Relaxed structures from a DFT study of CH3CH2CH2CH2 adsorbed on Ru(10-11)

They can include metastable forms and reference structures, such as a clean host or a free molecule. Learned potentials proposed many of the starting structures, and made any amorphous part.

A slab (C4H9Ru56), relaxed in rev-vdW-DF2 with the first 28 atoms held:
69
Lattice="9.7555 0 0 -4.8777 9.4871 0 0 0 25" pbc="T T F"
Ru 3.493 0 6
Ru 8.371 1.355 6
Ru 3.493 2.711 6
Ru -1.385 4.066 6
Ru 3.493 5.421 6
Ru -1.385 6.777 6
Ru 3.493 8.132 6
Ru 0.866 0 6.343
Ru 5.743 1.355 6.343
Ru 0.866 2.711 6.343
Ru 5.744 4.066 6.343
Ru 0.866 5.421 6.343
Ru 5.744 6.777 6.343
Ru 0.866 8.132 6.343
Ru 7.241 0 8.058
Ru 2.363 1.355 8.058
Ru 7.241 2.711 8.058
Ru 2.363 4.066 8.058
Ru -2.515 5.421 8.058
Ru 2.363 6.777 8.058
Ru -2.515 8.132 8.058
Ru 4.614 0 8.401
Ru -0.264 1.355 8.401
Ru 4.614 2.711 8.401
Ru -0.264 4.066 8.401
Ru 4.614 5.421 8.401
Ru -0.264 6.777 8.401
Ru 4.614 8.132 8.401
Ru 6.111 4.078 10.144
Ru 1.225 5.429 10.142
Ru 1.218 0.007 10.155
Ru 6.094 1.366 10.153
Ru 1.224 2.728 10.153
Ru 6.108 6.778 10.15
Ru 1.225 8.131 10.152
Ru 8.349 0.01 10.482
Ru 3.47 1.359 10.481
Ru 8.352 2.719 10.491
Ru 3.487 4.085 10.494
Ru -1.398 5.428 10.491
Ru 3.483 6.775 10.495
Ru -1.404 8.135 10.488
Ru 5.008 0.001 12.146
Ru 0.129 1.367 12.148
Ru 5.01 2.701 12.134
Ru 5.017 8.153 12.134
Ru 0.149 4.074 12.155
Ru 4.973 5.43 12.193
Ru 0.151 6.783 12.152
Ru 2.343 0.017 12.426
Ru 7.218 1.355 12.423
Ru 2.34 2.694 12.423
Ru 7.244 4.063 12.435
Ru -2.509 6.798 12.432
Ru 2.338 8.164 12.422
Ru 2.364 5.422 12.499
C 4.173 5.548 14.18
H 3.018 5.481 14.318
H 6.754 4.155 14.495
H 4.37 6.574 14.533
H 4.441 3.498 14.86
H -3.078 6.644 14.855
C 4.723 4.519 15.178
C 6.235 4.574 15.406
C -2.95 5.949 15.713
H -1.875 5.897 15.933
H 6.501 3.859 16.202
H 4.232 4.686 16.159
H 6.295 6.413 16.573

A slab (C4H9Ru56), relaxed in rev-vdW-DF2 with the first 28 atoms held:
69
Lattice="9.7555 0 0 -4.8777 9.4871 0 0 0 25" pbc="T T F"
Ru 3.493 0 6
Ru 8.371 1.355 6
Ru 3.493 2.711 6
Ru -1.385 4.066 6
Ru 3.493 5.421 6
Ru -1.385 6.777 6
Ru 3.493 8.132 6
Ru 0.866 0 6.343
Ru 5.743 1.355 6.343
Ru 0.866 2.711 6.343
Ru 5.744 4.066 6.343
Ru 0.866 5.421 6.343
Ru 5.744 6.777 6.343
Ru 0.866 8.132 6.343
Ru 7.241 0 8.058
Ru 2.363 1.355 8.058
Ru 7.241 2.711 8.058
Ru 2.363 4.066 8.058
Ru -2.515 5.421 8.058
Ru 2.363 6.777 8.058
Ru -2.515 8.132 8.058
Ru 4.614 0 8.401
Ru -0.264 1.355 8.401
Ru 4.614 2.711 8.401
Ru -0.264 4.066 8.401
Ru 4.614 5.421 8.401
Ru -0.264 6.777 8.401
Ru 4.614 8.132 8.401
Ru 1.228 0.01 10.151
Ru 6.109 1.362 10.159
Ru 1.223 2.717 10.151
Ru 6.099 4.078 10.161
Ru 1.221 5.425 10.15
Ru 6.1 6.785 10.151
Ru 1.221 8.144 10.152
Ru 3.498 1.37 10.494
Ru 8.348 2.714 10.488
Ru 3.49 4.065 10.486
Ru -1.404 5.428 10.487
Ru 3.47 6.789 10.485
Ru -1.403 8.131 10.487
Ru 3.477 9.485 10.482
Ru 0.148 1.359 12.134
Ru 0.141 4.072 12.144
Ru 4.987 5.46 12.136
Ru 0.139 6.776 12.144
Ru 5.018 8.146 12.146
Ru 0.122 9.464 12.139
Ru 5.01 2.717 12.19
Ru 2.346 0.011 12.429
Ru 2.337 2.718 12.421
Ru 2.338 5.424 12.425
Ru -2.533 6.791 12.423
Ru 2.346 8.12 12.426
Ru 7.254 1.359 12.5
Ru 7.244 4.114 12.455
C 6.349 2.722 14.052
H 7.628 0.834 14.284
H 5.238 2.818 14.274
H 6.77 3.73 14.388
H 5.111 0.47 14.892
C 6.949 1.587 14.882
H 2.041 8.287 15.327
C 5.925 0.714 15.604
H 7.708 1.992 15.571
C 1.651 8.914 16.151
H 5.468 1.31 16.413
H 0.9 8.318 16.687
H 2.485 9.118 16.84

A slab (C4H9Ru56), relaxed in rev-vdW-DF2 with the first 28 atoms held:
69
Lattice="9.7555 0 0 -4.8777 9.4871 0 0 0 25" pbc="T T F"
Ru 3.493 0 6
Ru 8.371 1.355 6
Ru 3.493 2.711 6
Ru -1.385 4.066 6
Ru 3.493 5.421 6
Ru -1.385 6.777 6
Ru 3.493 8.132 6
Ru 0.866 0 6.343
Ru 5.743 1.355 6.343
Ru 0.866 2.711 6.343
Ru 5.744 4.066 6.343
Ru 0.866 5.421 6.343
Ru 5.744 6.777 6.343
Ru 0.866 8.132 6.343
Ru 7.241 0 8.058
Ru 2.363 1.355 8.058
Ru 7.241 2.711 8.058
Ru 2.363 4.066 8.058
Ru -2.515 5.421 8.058
Ru 2.363 6.777 8.058
Ru -2.515 8.132 8.058
Ru 4.614 0 8.401
Ru -0.264 1.355 8.401
Ru 4.614 2.711 8.401
Ru -0.264 4.066 8.401
Ru 4.614 5.421 8.401
Ru -0.264 6.777 8.401
Ru 4.614 8.132 8.401
Ru 1.226 0.005 10.147
Ru 1.217 2.715 10.148
Ru 6.106 6.787 10.149
Ru 1.236 8.137 10.144
Ru 6.093 1.363 10.16
Ru 6.095 4.078 10.151
Ru 1.225 5.432 10.171
Ru 8.345 0.008 10.482
Ru 3.485 1.353 10.488
Ru 8.346 2.713 10.483
Ru 3.468 4.071 10.492
Ru -1.388 5.436 10.488
Ru 3.47 6.776 10.483
Ru -1.379 8.139 10.498
Ru 0.131 1.351 12.142
Ru 5.006 2.728 12.147
Ru 0.122 4.056 12.138
Ru 5.019 5.436 12.138
Ru 5.013 8.134 12.124
Ru 5.018 0.028 12.181
Ru 0.137 6.77 12.175
Ru 2.329 0.006 12.42
Ru 7.245 1.427 12.422
Ru 2.331 2.698 12.423
Ru 7.216 4.081 12.425
Ru -2.544 6.787 12.422
Ru 2.38 5.367 12.456
Ru 2.383 8.15 12.51
C 0.747 8.143 13.998
H 0.095 7.246 14.235
H 0.073 9.035 14.204
H 3.01 8.181 14.319
H 3.142 5.621 14.62
H 1.345 5.357 14.763
C 1.986 8.191 14.893
C 2.259 5.662 15.304
H 2.034 9.172 15.389
C 2.127 7.054 15.914
H 2.439 4.89 16.066
H 3.013 7.266 16.535
H 1.251 7.086 16.584

A slab (C4H9Ru56), relaxed in rev-vdW-DF2 with the first 28 atoms held:
69
Lattice="9.7555 0 0 -4.8777 9.4871 0 0 0 25" pbc="T T F"
Ru 3.493 0 6
Ru 8.371 1.355 6
Ru 3.493 2.711 6
Ru -1.385 4.066 6
Ru 3.493 5.421 6
Ru -1.385 6.777 6
Ru 3.493 8.132 6
Ru 0.866 0 6.343
Ru 5.743 1.355 6.343
Ru 0.866 2.711 6.343
Ru 5.744 4.066 6.343
Ru 0.866 5.421 6.343
Ru 5.744 6.777 6.343
Ru 0.866 8.132 6.343
Ru 7.241 0 8.058
Ru 2.363 1.355 8.058
Ru 7.241 2.711 8.058
Ru 2.363 4.066 8.058
Ru -2.515 5.421 8.058
Ru 2.363 6.777 8.058
Ru -2.515 8.132 8.058
Ru 4.614 0 8.401
Ru -0.264 1.355 8.401
Ru 4.614 2.711 8.401
Ru -0.264 4.066 8.401
Ru 4.614 5.421 8.401
Ru -0.264 6.777 8.401
Ru 4.614 8.132 8.401
Ru 6.1 1.359 10.15
Ru 1.228 0.005 10.151
Ru 1.223 2.717 10.152
Ru 6.101 4.077 10.152
Ru 1.22 5.425 10.158
Ru 6.102 6.786 10.151
Ru 1.234 8.141 10.159
Ru 8.352 0.012 10.482
Ru 3.475 1.366 10.485
Ru 8.347 2.708 10.484
Ru 3.477 4.069 10.483
Ru -1.387 5.434 10.491
Ru 3.471 6.781 10.487
Ru -1.377 8.129 10.494
Ru 5.001 0.036 12.138
Ru 0.142 1.353 12.144
Ru 5.016 2.723 12.146
Ru 0.109 4.038 12.135
Ru 5.018 5.427 12.144
Ru 5.026 8.139 12.133
Ru 0.132 6.789 12.193
Ru 2.347 0.006 12.429
Ru 7.221 1.381 12.422
Ru 2.347 2.71 12.425
Ru 7.218 4.079 12.426
Ru -2.539 6.785 12.422
Ru 2.364 5.382 12.451
Ru 2.377 8.141 12.504
C 1.508 6.762 14.057
H 0.403 6.716 14.303
H 2.741 8.684 14.28
H 1.887 5.724 14.366
C 2.224 7.822 14.892
H 3.99 6.622 15.132
H 1.494 8.407 15.474
H 4.689 8.981 15.61
C 3.356 7.271 15.762
C 4.202 8.374 16.39
H 2.91 6.628 16.541
H 4.992 7.95 17.025
H 3.591 9.046 17.012

A slab (C4H9Ru56), relaxed in rev-vdW-DF2 with the first 28 atoms held:
69
Lattice="9.7555 0 0 -4.8777 9.4871 0 0 0 25" pbc="T T F"
Ru 3.493 0 6
Ru 8.371 1.355 6
Ru 3.493 2.711 6
Ru -1.385 4.066 6
Ru 3.493 5.421 6
Ru -1.385 6.777 6
Ru 3.493 8.132 6
Ru 0.866 0 6.343
Ru 5.743 1.355 6.343
Ru 0.866 2.711 6.343
Ru 5.744 4.066 6.343
Ru 0.866 5.421 6.343
Ru 5.744 6.777 6.343
Ru 0.866 8.132 6.343
Ru 7.241 0 8.058
Ru 2.363 1.355 8.058
Ru 7.241 2.711 8.058
Ru 2.363 4.066 8.058
Ru -2.515 5.421 8.058
Ru 2.363 6.777 8.058
Ru -2.515 8.132 8.058
Ru 4.614 0 8.401
Ru -0.264 1.355 8.401
Ru 4.614 2.711 8.401
Ru -0.264 4.066 8.401
Ru 4.614 5.421 8.401
Ru -0.264 6.777 8.401
Ru 4.614 8.132 8.401
Ru 6.105 4.075 10.149
Ru 1.218 8.136 10.146
Ru 1.218 0.007 10.156
Ru 6.102 1.367 10.155
Ru 1.23 2.721 10.155
Ru 1.23 5.425 10.166
Ru 6.102 6.777 10.157
Ru 3.467 1.365 10.494
Ru -1.396 2.714 10.481
Ru 3.468 4.075 10.484
Ru -1.386 5.431 10.479
Ru 3.465 6.779 10.5
Ru -1.405 8.15 10.485
Ru 3.473 9.483 10.488
Ru 5.016 0.014 12.143
Ru 0.129 1.358 12.139
Ru 5.036 2.709 12.127
Ru 0.101 4.068 12.134
Ru 5.038 5.43 12.132
Ru 0.12 6.799 12.131
Ru 5.019 8.131 12.144
Ru 2.348 0.001 12.431
Ru 7.234 1.364 12.429
Ru 7.234 4.073 12.429
Ru -2.525 6.784 12.43
Ru 2.339 8.164 12.419
Ru 2.352 2.683 12.471
Ru 2.373 5.435 12.577
C 2.88 4.102 14.222
H 1.712 6.044 14.199
H 2.466 3.05 14.421
H 3.937 4.108 14.517
C 2.037 5.131 14.917
H 3.712 7.46 15.052
H 1.043 4.728 15.169
H 4.728 6.041 15.355
C 3.928 6.665 15.786
C 2.673 5.863 16.11
H 1.911 6.531 16.543
H 4.328 7.142 16.692
H 2.896 5.099 16.876
